Relaxed structures from a DFT study of cyclo[C(CHCH3)CHCHCHCH] adsorbed on Si-terminated CoSi2(111) precovered with 16.1 Si per nm²

They can include metastable forms and reference structures, such as a clean host or a free molecule. Learned potentials proposed many of the starting structures, and made any amorphous part.

A slab (C7Co48H8Si120), relaxed in rev-vdW-DF2 with the first 72 atoms held:
183
Lattice="13.1029 0 0 -6.5515 11.3475 0 0 0 30" pbc="T T F"
Si 4.368 0 6
Si 10.919 0 6
Si 1.092 1.891 6
Si 7.643 1.891 6
Si -2.184 3.783 6
Si 4.368 3.783 6
Si 1.092 5.674 6
Si 7.643 5.674 6
Si -2.184 7.565 6
Si 4.368 7.565 6
Si -5.46 9.456 6
Si 1.092 9.456 6
Co 2.184 0 6.772
Co 8.735 0 6.772
Co -1.092 1.891 6.772
Co 5.46 1.891 6.772
Co 2.184 3.783 6.772
Co 8.735 3.783 6.772
Co -1.092 5.674 6.772
Co 5.459 5.674 6.772
Co -4.368 7.565 6.772
Co 2.184 7.565 6.772
Co -1.092 9.456 6.772
Co 5.459 9.456 6.772
Si 0 0 7.544
Si 6.551 0 7.544
Si 3.276 1.891 7.544
Si 9.827 1.891 7.544
Si 0 3.783 7.544
Si 6.551 3.783 7.544
Si -3.276 5.674 7.544
Si 3.276 5.674 7.544
Si 0 7.565 7.544
Si 6.551 7.565 7.544
Si -3.276 9.456 7.544
Si 3.276 9.456 7.544
Si 2.184 0 9.088
Si 8.735 0 9.088
Si -1.092 1.891 9.088
Si 5.46 1.891 9.088
Si 2.184 3.783 9.088
Si 8.735 3.783 9.088
Si -1.092 5.674 9.088
Si 5.459 5.674 9.088
Si -4.368 7.565 9.088
Si 2.184 7.565 9.088
Si -1.092 9.456 9.088
Si 5.459 9.456 9.088
Co 0 0 9.861
Co 6.551 0 9.861
Co 3.276 1.891 9.861
Co 9.827 1.891 9.861
Co 0 3.783 9.861
Co 6.551 3.783 9.861
Co -3.276 5.674 9.861
Co 3.276 5.674 9.861
Co 0 7.565 9.861
Co 6.551 7.565 9.861
Co -3.276 9.456 9.861
Co 3.276 9.456 9.861
Si 4.368 0 10.633
Si 10.919 0 10.633
Si 1.092 1.891 10.633
Si 7.643 1.891 10.633
Si -2.184 3.783 10.633
Si 4.368 3.783 10.633
Si 1.092 5.674 10.633
Si 7.643 5.674 10.633
Si -2.184 7.565 10.633
Si 4.368 7.565 10.633
Si -5.46 9.456 10.633
Si 1.092 9.456 10.633
Si 6.548 -0.001 12.176
Si 3.268 1.891 12.178
Si 9.831 1.893 12.177
Si -0.001 3.785 12.179
Si 6.547 3.785 12.175
Si 3.273 5.675 12.178
Si 9.826 5.668 12.179
Si -0.005 7.559 12.175
Si 6.553 7.554 12.18
Si -3.282 9.452 12.178
Si 3.281 9.451 12.178
Si -6.543 11.344 12.174
Co 10.931 0.001 12.939
Co 7.642 1.9 12.936
Co 4.363 3.784 12.944
Co -2.188 7.559 12.946
Co 1.09 9.446 12.935
Co -2.187 11.346 12.941
Co 1.086 1.893 12.957
Co -2.184 3.782 12.957
Co 1.092 5.677 12.957
Co 7.646 5.665 12.96
Co 4.368 7.562 12.953
Co 7.64 9.448 12.954
Si 8.733 -0.001 13.672
Si -1.086 1.896 13.725
Si 5.451 1.892 13.702
Si 2.182 3.784 13.719
Si 8.736 3.783 13.736
Si -1.09 5.678 13.72
Si 5.462 5.667 13.718
Si 2.184 7.562 13.727
Si 8.733 7.559 13.723
Si 5.466 9.449 13.719
Si -1.1 9.453 13.702
Si -4.371 11.345 13.709
Si 7.607 1.897 15.22
Si -2.17 3.801 15.247
Si 4.363 3.78 15.246
Si 4.382 7.531 15.244
Si -2.192 7.555 15.249
Si 1.056 9.434 15.219
Si -2.193 11.34 15.239
Si 4.399 11.339 15.214
Si 1.084 1.889 15.26
Si 1.094 5.675 15.262
Si 7.649 5.654 15.265
Si 7.638 9.444 15.257
Co 5.45 1.889 16.048
Co -1.102 9.446 16.049
Co -4.372 11.341 16.044
Co 2.168 11.339 15.995
Co 11.999 1.886 16.106
Co 2.182 3.783 16.058
Co 8.743 3.758 16.115
Co -1.091 5.678 16.069
Co 5.464 5.658 16.068
Co 2.191 7.571 16.098
Co 8.73 7.551 16.065
Co 5.449 9.447 16.095
Si 9.816 1.863 16.547
Si 3.264 9.469 16.556
Si -0.017 11.343 16.743
Si 3.271 1.888 16.773
Si 0.005 3.789 16.793
Si 6.549 3.768 16.803
Si -3.273 5.67 16.803
Si 3.28 5.669 16.796
Si 0.001 7.569 16.798
Si 6.552 7.552 16.794
Si -3.281 9.449 16.775
Si -6.544 11.341 16.798
Si 2.141 11.331 18.268
Si -1.071 1.871 18.441
Si 5.445 1.886 18.368
Si 2.191 3.768 18.384
Si -1.088 5.666 18.395
Si 5.465 5.659 18.393
Si 2.19 7.57 18.44
Si 8.738 7.555 18.392
Si -1.107 9.437 18.369
Si 5.477 9.45 18.425
Si -4.332 11.335 18.364
Si 8.741 3.752 18.458
Si 3.27 9.532 19.344
Si 9.823 1.786 19.351
Si 3.278 1.878 19.425
Si 0.021 3.787 19.424
Si 6.53 3.761 19.438
Si 3.283 5.648 19.425
Si -3.268 5.676 19.433
Si 6.566 7.537 19.434
Si -0.016 7.562 19.433
Si -3.273 9.445 19.425
Si -6.487 11.331 19.407
Si -0.021 11.334 19.374
C 9.664 1.332 21.25
C 3.118 10.004 21.24
H 2.02 10.068 21.369
H 8.59 1.435 21.479
C 3.727 11.336 21.525
C 10.596 2.311 21.867
H 10.426 3.387 21.886
H 3.138 7.922 21.893
H 4.742 8.677 21.89
C 11.488 0.221 22.144
C 3.676 8.86 22.095
C 11.686 1.635 22.339
H 5.633 10.8 22.476
H -0.536 2.083 22.796
H 3.572 9.096 23.166
